Relaxed crystal structures

Zn2(AsO4)(OH) (P-1), relaxed in r2SCAN+rVV10:
{"group": "P-1", "cell": {"a": 5.588, "b": 5.784, "c": 6.684, "alpha": 76.85, "beta": 75.13, "gamma": 87.6}, "sites": [["Zn", "2i", 0.0195, 0.2343, 0.3138], ["Zn", "2i", 0.3917, 0.7501, 1], ["H", "2i", 0.4223, 0.409, 0.3148], ["As", "2i", 0.1737, 0.2538, 0.7728], ["O", "2i", 0.0424, 0.7516, 0.9943], ["O", "2i", 0.0563, 0.1118, 0.6235], ["O", "2i", 0.2453, 0.5349, 0.6373], ["O", "2i", 0.3506, 0.3947, 0.1995], ["O", "2i", 0.4298, 0.1144, 0.8288]]}

HAsO3 (Cm), relaxed in r2SCAN:
{"group": "Cm", "cell": {"a": 4.907, "b": 8.436, "c": 5.093, "beta": 113.04}, "sites": [["As", "4b", 0, 0.3414, 0], ["O", "4b", 0.92, 0.1846, 0.2319], ["O", "2a", 0.4763, 0, 0.2269], ["O", "4b", 0.1107, 0.195, 0.7998], ["O", "2a", 0.5381, 0, 0.7859], ["H", "4b", 0.99, 0.1945, 0.4444]]}

LiH2AsO4 (P1), relaxed in r2SCAN+rVV10:
{"group": "P1", "cell": {"a": 4.28, "b": 4.501, "c": 4.539, "alpha": 93.13, "beta": 109.34, "gamma": 89.14}, "sites": [["As", "1a", 0, 0, 0], ["Li", "1a", 0.5057, 0.4978, 0.0047], ["O", "1a", 0.2955, 0.2455, 0.2411], ["O", "1a", 0.8488, 0.7941, 0.2325], ["O", "1a", 0.7027, 0.2138, 0.7874], ["O", "1a", 0.1669, 0.769, 0.7939], ["H", "1a", 0.4545, 0.1779, 0.4467], ["H", "1a", 0.9979, 0.7828, 0.4677]]}

HAsO3 (P42nm), relaxed in r2SCAN+rVV10:
{"group": "P4_2nm", "cell": {"a": 4.569, "c": 7.745}, "sites": [["As", "2a", 0, 0, 0.325], ["As", "2a", 0, 0, 0.6766], ["O", "4c", 0.3174, 0.3174, 0.0048], ["O", "4c", 0.2993, 0.2993, 0.3414], ["O", "4c", 0.298, 0.298, 0.6713], ["H", "4c", 0.3362, 0.3362, 0.4698]]}

MnAsO4·H2O (C2/c), relaxed in r2SCAN+rVV10:
{"group": "C2/c", "cell": {"a": 6.959, "b": 7.856, "c": 8.03, "beta": 121.12}, "sites": [["Mn", "4b", 0, 0.5, 0], ["As", "4e", 0, 0.1786, 0.25], ["O", "8f", 0.2014, 0.0572, 0.426], ["O", "8f", 0.1201, 0.299, 0.1532], ["O", "4e", 0, 0.6438, 0.25], ["H", "8f", 0.1333, 0.7186, 0.3008]]}

AlHAsO4(OH) (Cc), relaxed in r2SCAN+rVV10:
{"group": "Cc", "cell": {"a": 6.531, "b": 8.175, "c": 7.069, "beta": 115.26}, "sites": [["Al", "4a", 0, 0.5075, 0], ["As", "4a", 0.0013, 0.1634, 0.2653], ["O", "4a", 0.2128, 0.0619, 0.4463], ["O", "4a", 0.8055, 0.0523, 0.0801], ["O", "4a", 0.1218, 0.2865, 0.1348], ["O", "4a", 0.8839, 0.2933, 0.3718], ["O", "4a", 0.001, 0.5929, 0.2545], ["H", "4a", 0.1177, 0.6777, 0.3041], ["H", "4a", 0.2705, 0.2379, 0.1573]]}

AlHAsO4(OH) (Cm), relaxed in r2SCAN+rVV10:
{"group": "Cm", "cell": {"a": 9.441, "b": 2.784, "c": 7.011, "beta": 123.9}, "sites": [["Al", "2a", 0.997, 0, 0.977], ["As", "2a", 0.5945, 0, 0.3917], ["O", "2a", 0.5926, 0, 0.9156], ["O", "2a", 0.4171, 0, 0.0847], ["O", "2a", 0.1783, 0, 0.2993], ["O", "2a", 0.0188, 0, 0.4785], ["O", "2a", 0.8136, 0, 0.6628], ["H", "2a", 0.715, 0, 0.9908], ["H", "2a", 0.8833, 0, 0.5978]]}

BeHAsO4·H2O (P1), relaxed in r2SCAN+rVV10:
{"group": "P1", "cell": {"a": 5.025, "b": 5.116, "c": 5.273, "alpha": 66.68, "beta": 83.07, "gamma": 120.82}, "sites": [["As", "1a", 0.631, 0.254, 0.115], ["Be", "1a", 0.3061, 0.5804, 0.1319], ["O", "1a", 0.4213, 0.9853, -0.0086], ["O", "1a", 0.0144, 0.353, 0.0442], ["O", "1a", 0.6371, 0.6146, -0.0162], ["O", "1a", 0.3842, 0.9712, 0.4992], ["O", "1a", 0.1414, 0.3555, 0.5109], ["H", "1a", 0.4592, 0.067, 0.6273], ["H", "1a", 0.1769, 0.4606, 0.6349], ["H", "1a", 0.9935, 0.0929, 0.649]]}

H2BAsO5 (P1), relaxed in r2SCAN+rVV10:
{"group": "P1", "cell": {"a": 4.903, "b": 4.766, "c": 5.498, "alpha": 81.46, "beta": 68.82, "gamma": 120.44}, "sites": [["As", "1a", 0.583, 0.291, 0.126], ["B", "1a", 0.2349, 0.6035, 0.1286], ["O", "1a", 0.3513, 0.9751, 0.0262], ["O", "1a", 0.0193, 0.4297, -0.0096], ["O", "1a", 0.5708, 0.6281, 0.0012], ["O", "1a", 0.3693, 0.1389, 0.4914], ["O", "1a", 0.0095, 0.4217, 0.4342], ["H", "1a", 0.5664, 0.2045, 0.5398], ["H", "1a", 0.0945, 0.331, 0.5336]]}

BeHAsO4·H2O (P1), relaxed in r2SCAN+rVV10:
{"group": "P1", "cell": {"a": 5.004, "b": 5.059, "c": 5.161, "alpha": 86.32, "beta": 69.05, "gamma": 119.03}, "sites": [["As", "1a", 0.591, 0.295, 0.114], ["Be", "1a", 0.2693, 0.6399, 0.1035], ["O", "1a", 0.389, 1.0017, -0.0153], ["O", "1a", -0.0128, 0.3853, 0.0207], ["O", "1a", 0.5911, 0.6101, 0.0023], ["O", "1a", 0.3315, 0.1447, 0.4916], ["O", "1a", 0.0705, 0.546, 0.4691], ["H", "1a", 0.4368, 0.1553, 0.6232], ["H", "1a", 0.1044, 0.7306, 0.5391], ["H", "1a", 0.1126, 0.4244, 0.5852]]}

HAsO3 (P-1), relaxed in r2SCAN+rVV10:
{"group": "P-1", "cell": {"a": 4.877, "b": 4.851, "c": 4.936, "alpha": 91.36, "beta": 109.83, "gamma": 120.03}, "sites": [["As", "2i", 0.6725, 0.3576, -0.007], ["O", "2i", 0.7342, 0.0608, 0.2262], ["O", "2i", 0.115, 0.6902, 0.224], ["O", "2i", 0.4873, 0.4238, 0.2258], ["H", "2i", 0.7759, 0.1304, 0.4373]]}

HAsO3 (P1), relaxed in r2SCAN+rVV10:
{"group": "P1", "cell": {"a": 4.895, "b": 4.833, "c": 4.89, "alpha": 90.27, "beta": 109.58, "gamma": 119.73}, "sites": [["As", "1a", 0.66, 0.342, 0.992], ["As", "1a", 0.3448, 0.6595, 1.0068], ["O", "1a", 0.7503, 0.0666, 0.2451], ["O", "1a", 0.1148, 0.6963, 0.232], ["O", "1a", 0.4924, 0.4307, 0.2335], ["O", "1a", 0.2948, 0.9471, 0.7853], ["O", "1a", 0.9106, 0.3324, 0.7981], ["O", "1a", 0.5284, 0.5824, 0.7777], ["H", "1a", 0.7975, 0.1324, 0.458], ["H", "1a", 0.1986, 0.8087, 0.4435]]}
